Relaxed structures: F-43m GaP(110) on Fdd2 Au2O3(110)

3 cells of GaP(110) on 2 of Au2O3(110), with [1-10] along [001]; the film is strained by +2.0% and +0.1% in the plane and −0.6% along its normal. The learned potential PET-MAD placed the film on the substrate, for up to three pairs of terminations. DFT then relaxed up to 6 Å on each side of the interface, with the rest of the substrate held and the rest of the film rigid, and the same atoms of each slab alone.

The interface (48 Au, 30 Ga, 72 O and 30 P atoms), relaxed in r2SCAN+rVV10:
180
Lattice="3.8468 0 0 0 16.63 0 0 0 56" pbc="T T F"
O 0.167 3.611 6.725
O 0.167 11.926 6.725
Au 0.316 5.36 7.625
Au 0.316 13.675 7.625
O 3.359 1.013 7.867
O 3.359 9.328 7.867
Au 2.754 2.865 8.045
Au 2.754 11.18 8.045
O 2.236 5.011 8.089
O 2.236 13.326 8.089
O 0.481 6.811 9.11
O 0.481 15.126 9.11
Au 0.859 0.483 9.232
Au 0.859 8.798 9.232
O 1.38 2.389 9.492
O 1.38 10.704 9.492
Au 1.891 5.619 10.047
Au 1.891 13.934 10.047
O 2.157 0.024 10.676
O 3.134 4.237 10.687
O 2.157 8.339 10.676
O 3.134 12.552 10.687
Au 1.898 2.879 11.402
Au 1.898 11.194 11.402
O 1.437 6.025 11.949
O 1.437 14.34 11.949
O 0.482 1.623 12.222
Au 0.94 7.958 12.162
O 0.482 9.938 12.222
Au 0.94 16.273 12.162
O 2.405 3.504 13.267
Au 2.864 5.484 13.327
O 2.405 11.819 13.267
Au 2.864 13.799 13.327
O 3.367 7.418 13.564
O 3.367 15.733 13.564
Au 3.825 2.235 14.072
Au 3.825 10.55 14.072
O 1.222 0.893 14.783
O 0.26 5.05 14.783
O 1.222 9.208 14.783
O 0.26 13.365 14.783
Au 3.825 7.865 15.494
Au 3.825 16.18 15.494
O 3.367 2.683 16.002
O 3.367 10.998 16.002
Au 2.864 4.617 16.239
Au 2.864 12.932 16.239
O 2.405 6.597 16.299
O 2.405 14.912 16.299
O 0.482 0.162 17.344
O 0.482 8.477 17.344
Au 0.94 2.143 17.404
Au 0.94 10.458 17.404
O 1.444 4.077 17.641
O 1.444 12.392 17.641
Au 1.902 7.209 18.148
Au 1.902 15.524 18.148
O 2.184 1.709 18.86
O 3.146 5.867 18.86
O 2.184 10.024 18.86
O 3.146 14.182 18.86
Au 1.902 4.524 19.571
Au 1.902 12.839 19.571
O 1.444 7.656 20.079
O 1.444 15.971 20.079
Au 0.94 1.275 20.316
Au 0.94 9.59 20.316
O 0.482 3.256 20.375
O 0.482 11.571 20.375
O 2.405 5.136 21.42
O 2.405 13.451 21.42
Au 2.864 7.116 21.48
Au 2.864 15.431 21.48
O 3.367 0.735 21.717
O 3.367 9.05 21.717
Au 3.825 3.868 22.225
Au 3.825 12.183 22.225
O 1.222 2.525 22.936
O 0.26 6.683 22.936
O 1.222 10.84 22.936
O 0.26 14.998 22.936
Au 3.825 1.183 23.647
Au 3.825 9.498 23.647
O 3.367 4.315 24.155
O 3.367 12.63 24.155
Au 2.864 6.249 24.392
Au 2.864 14.564 24.392
O 2.405 8.229 24.452
O 2.405 16.544 24.452
O 0.404 1.829 25.477
Au 0.936 3.783 25.537
O 0.546 10.086 25.497
Au 0.944 12.07 25.548
O 1.492 5.702 25.812
O 1.438 13.997 25.767
Au 1.779 0.535 26.277
Au 2.026 8.856 26.333
O 2.257 11.663 26.934
O 2.159 3.292 26.984
O 3.049 15.878 26.991
O 3.237 7.507 27.056
Au 1.936 6.184 27.725
Au 1.905 14.446 27.666
O 1.174 0.982 28.155
O 1.816 9.324 28.303
Au 0.892 2.932 28.402
O 0.606 4.898 28.519
Au 1.266 11.212 28.544
O 0.703 13.108 28.655
O 2.405 15.092 29.466
O 2.239 6.862 29.624
Au 2.801 0.407 29.741
Au 3.145 8.688 29.899
O 3.346 2.37 30.07
O 0.334 10.461 30.279
Au 3.495 5.337 30.449
Au 0.773 14.438 30.573
O 2.305 12.376 31.107
O 1.057 3.817 31.213
P 0.258 2.518 31.506
Ga 0.923 0.11 31.559
Ga 0.934 11.34 31.815
P 3.711 7.76 31.959
P 3.377 13.181 31.971
Ga 1.792 6.357 32.058
Ga 3.308 3.457 33.712
P 1.42 4.869 33.843
P 1.136 15.961 33.82
Ga 3.456 9.03 33.928
P 1.52 10.371 33.864
Ga 3.029 14.557 33.855
Ga 1.318 0.723 35.721
P 3.258 2.108 35.688
Ga 1.371 11.822 35.741
Ga 1.436 6.228 35.752
P 3.359 7.595 35.766
P 3.274 13.184 35.755
Ga 3.295 3.483 37.643
P 1.372 4.864 37.644
Ga 3.295 9.026 37.643
P 1.372 10.407 37.644
Ga 3.295 14.569 37.643
P 1.372 15.951 37.644
Ga 1.371 0.711 39.554
P 3.296 2.092 39.554
Ga 1.371 6.255 39.554
P 3.296 7.636 39.554
Ga 1.371 11.798 39.554
P 3.296 13.179 39.554
Ga 3.295 3.483 41.464
P 1.372 4.864 41.464
Ga 3.295 9.026 41.464
P 1.372 10.407 41.464
Ga 3.295 14.569 41.464
P 1.372 15.951 41.464
Ga 1.371 0.711 43.374
P 3.296 2.092 43.375
Ga 1.371 6.255 43.374
P 3.296 7.636 43.375
Ga 1.371 11.798 43.374
P 3.296 13.179 43.375
Ga 3.299 3.498 45.26
P 1.375 4.888 45.296
Ga 3.299 9.041 45.26
P 1.375 10.431 45.296
Ga 3.299 14.585 45.26
P 1.375 15.974 45.296
P 3.302 2.09 47.181
P 3.302 7.634 47.181
P 3.302 13.177 47.181
Ga 1.379 0.715 47.258
Ga 1.379 6.259 47.258
Ga 1.379 11.802 47.258
Ga 3.297 3.868 48.683
Ga 3.297 9.411 48.683
Ga 3.297 14.954 48.683
P 1.375 5.009 49.28
P 1.375 10.553 49.28
P 1.375 16.096 49.28

The strained slab of F-43m GaP(110) alone (30 Ga and 30 P atoms), relaxed in r2SCAN+rVV10:
60
Lattice="3.8468 0 0 0 16.63 0 0 0 30.72" pbc="T T F"
P 3.325 2.229 6.589
P 3.325 7.772 6.589
P 3.325 13.315 6.589
Ga 1.4 1.089 7.186
Ga 1.401 6.632 7.187
Ga 1.4 12.175 7.187
Ga 3.329 3.48 8.611
Ga 3.329 9.023 8.612
Ga 3.329 14.566 8.612
P 1.405 4.856 8.69
P 1.404 10.398 8.69
P 1.404 15.942 8.69
Ga 1.402 0.719 10.609
P 3.325 2.107 10.573
Ga 1.402 6.263 10.61
P 3.325 7.651 10.574
Ga 1.401 11.806 10.609
P 3.324 13.194 10.574
Ga 3.321 3.475 12.495
P 1.398 4.856 12.495
Ga 3.321 9.018 12.495
P 1.398 10.399 12.495
Ga 3.321 14.562 12.495
P 1.398 15.943 12.495
Ga 1.397 0.703 14.405
P 3.322 2.084 14.406
Ga 1.397 6.247 14.405
P 3.322 7.628 14.406
Ga 1.397 11.79 14.405
P 3.322 13.171 14.406
Ga 3.321 3.475 16.315
P 1.398 4.856 16.316
Ga 3.321 9.018 16.315
P 1.398 10.399 16.316
Ga 3.321 14.562 16.315
P 1.398 15.943 16.316
Ga 1.397 0.703 18.226
P 3.322 2.084 18.226
Ga 1.397 6.247 18.226
P 3.322 7.628 18.226
Ga 1.397 11.79 18.226
P 3.322 13.171 18.226
Ga 3.325 3.49 20.112
P 1.401 4.88 20.148
Ga 3.325 9.034 20.112
P 1.401 10.423 20.148
Ga 3.325 14.577 20.112
P 1.401 15.967 20.148
P 3.328 2.082 22.032
P 3.328 7.626 22.032
P 3.328 13.169 22.032
Ga 1.405 0.708 22.109
Ga 1.405 6.251 22.109
Ga 1.405 11.794 22.109
Ga 3.323 3.86 23.535
Ga 3.323 9.403 23.535
Ga 3.323 14.946 23.535
P 1.401 5.001 24.131
P 1.401 10.545 24.131
P 1.401 16.088 24.131
